Relaxed structures from a DFT study of MeCpH adsorbed on Al/Sc-terminated Al3Sc(111)

They can include metastable forms and reference structures, such as a clean host or a free molecule. Learned potentials proposed many of the starting structures, and made any amorphous part.

A slab (Al48C6H8Sc16), relaxed in rev-vdW-DF2 with the first 32 atoms held:
78
Lattice="11.5808 0 0 -5.7904 10.0292 0 0 0 25" pbc="T T F"
Sc 0 0 6
Al 2.895 0 6
Sc 5.79 0 6
Al 8.686 0 6
Al -1.448 2.507 6
Al 1.448 2.507 6
Al 4.343 2.507 6
Al 7.238 2.507 6
Sc -2.895 5.015 6
Al 0 5.015 6
Sc 2.895 5.015 6
Al 5.79 5.015 6
Al -4.343 7.522 6
Al -1.448 7.522 6
Al 1.448 7.522 6
Al 4.343 7.522 6
Al 1.448 0.836 8.364
Al 4.343 0.836 8.364
Al 7.238 0.836 8.364
Al 10.133 0.836 8.364
Sc 0 3.343 8.364
Al 2.895 3.343 8.364
Sc 5.79 3.343 8.364
Al 8.686 3.343 8.364
Al -1.448 5.85 8.364
Al 1.448 5.85 8.364
Al 4.343 5.85 8.364
Al 7.238 5.85 8.364
Sc -2.895 8.358 8.364
Al 0 8.358 8.364
Sc 2.895 8.358 8.364
Al 5.79 8.358 8.364
Sc 2.879 1.694 10.685
Sc 8.693 1.694 10.691
Al -2.919 6.705 10.736
Al 2.905 6.705 10.733
Sc 5.782 6.682 10.739
Al -4.332 9.186 10.74
Al 4.319 9.187 10.745
Al -0.003 1.725 10.757
Al 5.785 1.651 10.808
Al 4.374 4.149 10.756
Al 7.191 4.147 10.761
Al -1.425 4.181 10.753
Al 1.414 4.181 10.761
Sc -0.005 6.716 10.817
Al -1.48 9.19 10.822
Al 1.464 9.197 10.806
Sc 0 0.002 13.033
Sc 2.909 4.998 13.034
Sc 8.663 4.989 13.025
Al 2.809 0.039 13.092
Al 8.774 0.03 13.088
Al 4.363 2.5 13.204
Al 7.222 2.514 13.184
Al -0.008 4.974 13.219
Al 5.78 4.954 13.249
Al 1.6 7.543 13.239
Al 4.344 7.518 13.234
Al 7.236 7.517 13.232
Al -1.433 2.523 13.267
Al 1.434 2.517 13.26
Al -1.606 7.519 13.267
Sc 0.009 9.878 13.314
C -0.756 8.166 15.135
C 0.736 8.458 15.111
H -0.951 7.14 15.484
H 1.416 7.724 15.58
H -2.402 9.569 15.692
C 0.853 9.821 15.656
H 7.595 0.312 15.786
C 5.429 0.31 16.029
C -1.403 9.238 16.029
H 4.277 2.11 16.334
H 6.034 2.312 16.566
C 5.192 1.619 16.703
H -1.533 8.886 17.077
H 5.048 1.456 17.787

A slab (Al48C6H8Sc16), relaxed in rev-vdW-DF2 with the first 32 atoms held:
78
Lattice="11.5808 0 0 -5.7904 10.0292 0 0 0 25" pbc="T T F"
Sc 0 0 6
Al 2.895 0 6
Sc 5.79 0 6
Al 8.686 0 6
Al -1.448 2.507 6
Al 1.448 2.507 6
Al 4.343 2.507 6
Al 7.238 2.507 6
Sc -2.895 5.015 6
Al 0 5.015 6
Sc 2.895 5.015 6
Al 5.79 5.015 6
Al -4.343 7.522 6
Al -1.448 7.522 6
Al 1.448 7.522 6
Al 4.343 7.522 6
Al 1.448 0.836 8.364
Al 4.343 0.836 8.364
Al 7.238 0.836 8.364
Al 10.133 0.836 8.364
Sc 0 3.343 8.364
Al 2.895 3.343 8.364
Sc 5.79 3.343 8.364
Al 8.686 3.343 8.364
Al -1.448 5.85 8.364
Al 1.448 5.85 8.364
Al 4.343 5.85 8.364
Al 7.238 5.85 8.364
Sc -2.895 8.358 8.364
Al 0 8.358 8.364
Sc 2.895 8.358 8.364
Al 5.79 8.358 8.364
Sc 2.893 1.674 10.736
Sc 8.681 1.673 10.715
Al 1.415 4.176 10.743
Al -2.892 6.688 10.73
Sc -0.012 6.689 10.731
Al 2.881 6.713 10.742
Sc 5.787 6.68 10.723
Al -1.446 9.187 10.734
Al -0.001 1.655 10.784
Al 5.787 1.706 10.76
Al -1.405 4.145 10.763
Al 4.371 4.161 10.768
Al 7.209 4.165 10.762
Al 1.494 9.171 10.758
Al 4.359 9.198 10.788
Al -4.296 9.168 10.863
Sc 5.811 0.005 13.027
Sc 2.881 5.022 13.043
Sc 8.691 5.004 13.029
Al 1.385 2.632 13.081
Al 4.212 7.498 13.079
Al -1.423 2.531 13.206
Al 7.211 7.437 13.23
Al -1.502 7.556 13.192
Al 2.867 9.993 13.181
Al 2.969 0.078 13.271
Al 4.382 2.527 13.266
Al 7.247 2.511 13.27
Al -0.021 5.017 13.262
Al 5.791 4.987 13.264
Al 1.44 7.536 13.259
Sc -5.691 9.966 13.301
C -4.862 8.631 15.104
C -3.896 9.813 15.123
H -2.913 9.501 15.509
H 1.415 1.906 15.647
H 7.042 7.688 15.577
C 5.462 9.174 15.639
H 4.556 8.58 15.774
C -0.222 0.466 15.994
C 1.239 0.873 15.995
H -1.279 2.326 16.299
H 9.305 0.865 16.532
C 10.311 1.288 16.668
H 1.603 0.841 17.047
H 10.522 1.339 17.752

A slab (Al48C6H8Sc16), relaxed in rev-vdW-DF2 with the first 32 atoms held:
78
Lattice="11.5808 0 0 -5.7904 10.0292 0 0 0 25" pbc="T T F"
Sc 0 0 6
Al 2.895 0 6
Sc 5.79 0 6
Al 8.686 0 6
Al -1.448 2.507 6
Al 1.448 2.507 6
Al 4.343 2.507 6
Al 7.238 2.507 6
Sc -2.895 5.015 6
Al 0 5.015 6
Sc 2.895 5.015 6
Al 5.79 5.015 6
Al -4.343 7.522 6
Al -1.448 7.522 6
Al 1.448 7.522 6
Al 4.343 7.522 6
Al 1.448 0.836 8.364
Al 4.343 0.836 8.364
Al 7.238 0.836 8.364
Al 10.133 0.836 8.364
Sc 0 3.343 8.364
Al 2.895 3.343 8.364
Sc 5.79 3.343 8.364
Al 8.686 3.343 8.364
Al -1.448 5.85 8.364
Al 1.448 5.85 8.364
Al 4.343 5.85 8.364
Al 7.238 5.85 8.364
Sc -2.895 8.358 8.364
Al 0 8.358 8.364
Sc 2.895 8.358 8.364
Al 5.79 8.358 8.364
Sc 2.882 1.691 10.693
Sc 8.689 1.696 10.687
Al -1.429 4.178 10.748
Al -2.914 6.704 10.742
Al 2.901 6.707 10.738
Sc 5.78 6.683 10.723
Al -4.333 9.189 10.738
Al 4.317 9.19 10.745
Al -0.002 1.726 10.76
Al 5.786 1.663 10.799
Al 7.188 4.149 10.755
Al 1.418 4.179 10.753
Al 4.371 4.152 10.754
Sc -0.005 6.709 10.812
Al -1.479 9.185 10.84
Al 1.463 9.191 10.823
Sc 2.896 5.003 13.03
Sc 8.657 4.98 13.018
Sc -5.788 10.027 13.035
Al 2.826 0.019 13.107
Al 8.766 0.036 13.098
Al 4.359 2.52 13.202
Al 7.215 2.505 13.204
Al -0.029 4.952 13.195
Al 5.774 4.963 13.235
Al 4.334 7.514 13.216
Al 7.236 7.513 13.174
Al -1.438 2.519 13.256
Al 1.434 2.515 13.254
Al 1.562 7.554 13.276
Sc 0.004 9.92 13.275
Al -1.588 7.482 13.373
C 1.11 8.473 15.306
H 0.193 6.432 15.432
C -1.229 8.145 15.517
H 2.156 8.377 15.625
C 0.468 9.755 15.627
C -0.906 9.566 15.694
H 6.783 0.664 15.806
C 0.098 7.454 15.84
H 4.15 0.3 15.955
H -3.37 8.17 15.962
H -2.616 6.566 16.108
C -2.451 7.644 16.266
H 0.202 7.368 16.946
H -2.312 7.81 17.352

A slab (Al48C6H8Sc16), relaxed in rev-vdW-DF2 with the first 32 atoms held:
78
Lattice="11.5808 0 0 -5.7904 10.0292 0 0 0 25" pbc="T T F"
Sc 0 0 6
Al 2.895 0 6
Sc 5.79 0 6
Al 8.686 0 6
Al -1.448 2.507 6
Al 1.448 2.507 6
Al 4.343 2.507 6
Al 7.238 2.507 6
Sc -2.895 5.015 6
Al 0 5.015 6
Sc 2.895 5.015 6
Al 5.79 5.015 6
Al -4.343 7.522 6
Al -1.448 7.522 6
Al 1.448 7.522 6
Al 4.343 7.522 6
Al 1.448 0.836 8.364
Al 4.343 0.836 8.364
Al 7.238 0.836 8.364
Al 10.133 0.836 8.364
Sc 0 3.343 8.364
Al 2.895 3.343 8.364
Sc 5.79 3.343 8.364
Al 8.686 3.343 8.364
Al -1.448 5.85 8.364
Al 1.448 5.85 8.364
Al 4.343 5.85 8.364
Al 7.238 5.85 8.364
Sc -2.895 8.358 8.364
Al 0 8.358 8.364
Sc 2.895 8.358 8.364
Al 5.79 8.358 8.364
Al -0.009 1.695 10.743
Sc 2.898 1.679 10.748
Al 5.798 1.677 10.731
Sc 8.681 1.673 10.72
Al 7.237 4.168 10.738
Al -2.897 6.715 10.747
Sc -0.008 6.691 10.706
Al 4.311 9.183 10.749
Al -1.397 4.155 10.753
Al 1.447 4.188 10.771
Al 2.887 6.68 10.779
Sc 5.786 6.673 10.768
Al -4.316 9.177 10.758
Al -1.479 9.182 10.763
Al 1.486 9.164 10.761
Al 4.394 4.149 10.858
Sc 11.573 0 13.045
Sc -2.859 5.019 13.016
Sc 0.007 10.027 13.031
Al 1.315 2.496 13.088
Al 4.272 7.623 13.107
Al 7.213 2.536 13.169
Al -0.003 4.989 13.196
Sc 2.974 4.964 13.247
Al -4.273 7.544 13.203
Al 1.454 7.547 13.21
Al 2.88 10.025 13.249
Al -1.451 2.522 13.253
Al 4.332 2.463 13.273
Al -1.433 7.528 13.262
Al -2.884 9.999 13.254
Al 5.886 5.055 13.352
C 3.633 3.306 15.293
H 5.852 3.062 15.512
C 5.096 5.158 15.508
H 3.179 2.355 15.605
C 2.849 4.512 15.597
C 3.707 5.601 15.663
H 1.772 4.538 15.761
C 5.009 3.673 15.869
H 3.418 6.624 15.909
H 6.155 7.029 15.915
H 7.159 5.571 16.095
C 6.146 5.976 16.241
H 4.978 3.581 16.979
H 5.928 5.965 17.326

A slab (Al48C6H8Sc16), relaxed in rev-vdW-DF2 with the first 32 atoms held:
78
Lattice="11.5808 0 0 -5.7904 10.0292 0 0 0 25" pbc="T T F"
Sc 0 0 6
Al 2.895 0 6
Sc 5.79 0 6
Al 8.686 0 6
Al -1.448 2.507 6
Al 1.448 2.507 6
Al 4.343 2.507 6
Al 7.238 2.507 6
Sc -2.895 5.015 6
Al 0 5.015 6
Sc 2.895 5.015 6
Al 5.79 5.015 6
Al -4.343 7.522 6
Al -1.448 7.522 6
Al 1.448 7.522 6
Al 4.343 7.522 6
Al 1.448 0.836 8.364
Al 4.343 0.836 8.364
Al 7.238 0.836 8.364
Al 10.133 0.836 8.364
Sc 0 3.343 8.364
Al 2.895 3.343 8.364
Sc 5.79 3.343 8.364
Al 8.686 3.343 8.364
Al -1.448 5.85 8.364
Al 1.448 5.85 8.364
Al 4.343 5.85 8.364
Al 7.238 5.85 8.364
Sc -2.895 8.358 8.364
Al 0 8.358 8.364
Sc 2.895 8.358 8.364
Al 5.79 8.358 8.364
Sc 2.906 1.697 10.686
Sc 8.674 1.692 10.691
Al -2.881 6.702 10.733
Sc -0.004 6.683 10.74
Al 2.876 6.709 10.738
Al -1.474 9.189 10.747
Al 1.455 9.186 10.738
Al 0 1.653 10.807
Al 5.787 1.726 10.758
Al 1.405 4.148 10.764
Al -1.413 4.15 10.753
Al 4.368 4.184 10.761
Al 7.207 4.179 10.755
Sc 5.791 6.716 10.815
Al -4.322 9.193 10.816
Al 4.315 9.194 10.808
Sc 5.778 0.003 13.034
Sc -2.881 4.993 13.026
Sc 2.873 4.999 13.033
Al 2.96 0.041 13.097
Al 8.574 0.028 13.083
Al -1.434 2.527 13.174
Al 1.425 2.497 13.21
Al 5.776 4.976 13.221
Al -1.448 7.514 13.23
Al 1.443 7.525 13.238
Al 4.182 7.535 13.244
Al 4.351 2.527 13.267
Al 7.218 2.516 13.266
Al -0.003 4.957 13.251
Al -4.194 7.532 13.256
Sc 5.773 9.882 13.307
C 6.534 8.169 15.13
C 5.044 8.471 15.109
H 6.723 7.139 15.473
H 4.359 7.745 15.582
C 4.937 9.837 15.649
H -3.39 9.555 15.691
H 9.779 0.336 15.775
C 0.366 0.317 16.022
C -4.393 9.234 16.025
H 1.533 2.107 16.328
H -0.221 2.325 16.558
C 0.614 1.624 16.695
H -4.27 8.881 17.074
H 0.755 1.459 17.78
